Relaxed point defects in Ta3Ge (I-4)

Each is one defect in a periodic cell, named by the atoms that it adds and removes. Nearby atoms may have rearranged, and its site needn't be the most stable one. Unless it was free, the lattice is the bulk crystal's, which may come from another functional.

One interstitial Be atom (BeGe16Ta48), relaxed in r2SCAN with the lattice free:
65
Lattice="-0.0268 0.0186 10.2866 -0.0189 -10.3683 -0.0186 10.4486 0.019 -0.0267" pbc="T T T"
Ta 1.959 -7.396 0.048
Ta 9.406 -5.999 0.061
Ta 1.039 -4.309 0.074
Ge 2.172 -10.056 1.185
Ta 3.716 -5.321 1.221
Ta 6.721 -4.963 1.221
Ge 8.263 -0.246 1.215
Ta 10.273 -8.848 1.292
Ge 5.514 -7.312 1.322
Ge 4.927 -2.971 1.329
Ta 0.164 -1.469 1.295
Ta 9.551 -4.124 2.419
Ta 8.191 -7.086 2.496
Ta 0.855 -6.184 2.451
Ta 2.245 -3.188 2.498
Ta 3.257 -8.108 2.583
Ta 7.2 -2.222 2.592
Ta 6.246 -9.459 2.653
Ta 4.209 -0.826 2.661
Ta 1.466 -10.174 3.743
Ge 3.024 -5.442 3.758
Ge 7.408 -4.826 3.776
Ta 8.937 -0.167 3.84
Ge 10.12 -8.176 3.879
Ta 5.392 -6.62 3.865
Ta 5.037 -3.663 3.859
Ge 0.265 -2.167 3.889
Ta 4.355 -9.299 4.985
Ta 2.965 -1.889 5.04
Ta 7.467 -8.408 5.071
Ta 1.934 -7.394 5.128
Ta 6.085 -1.016 5.056
Ta 9.396 -6.032 5.195
Ta 1.02 -4.311 5.225
Ta 8.494 -2.912 5.248
Ge 2.206 -9.95 6.28
Ta 10.257 -8.855 6.43
Ta 3.686 -5.394 6.351
Ta 6.67 -4.957 6.357
Ta 0.389 -1.414 6.406
Ge 8.264 -0.331 6.391
Ge 5.528 -7.33 6.458
Ge 4.786 -3.036 6.453
Ta 8.159 -7.115 7.629
Ta 0.877 -6.24 7.582
Ta 9.551 -4.252 7.588
Ta 2.226 -3.276 7.642
Ta 3.257 -8.088 7.73
Be 9.054 -2.032 7.682
Ta 6.194 -9.482 7.798
Ta 6.843 -2.171 7.779
Ta 4.098 -0.844 7.788
Ta 1.493 -10.119 8.915
Ge 3.007 -5.49 8.913
Ge 7.347 -4.853 8.908
Ta 8.927 -0.055 8.948
Ge 10.128 -8.122 9.036
Ta 5.378 -6.655 9.004
Ta 4.957 -3.699 9.049
Ge 0.34 -2.126 9.036
Ta 4.298 -9.287 10.168
Ta 7.442 -8.341 10.219
Ta 8.44 -2.841 10.201
Ta 2.932 -1.908 10.235
Ta 6.06 -0.941 10.196
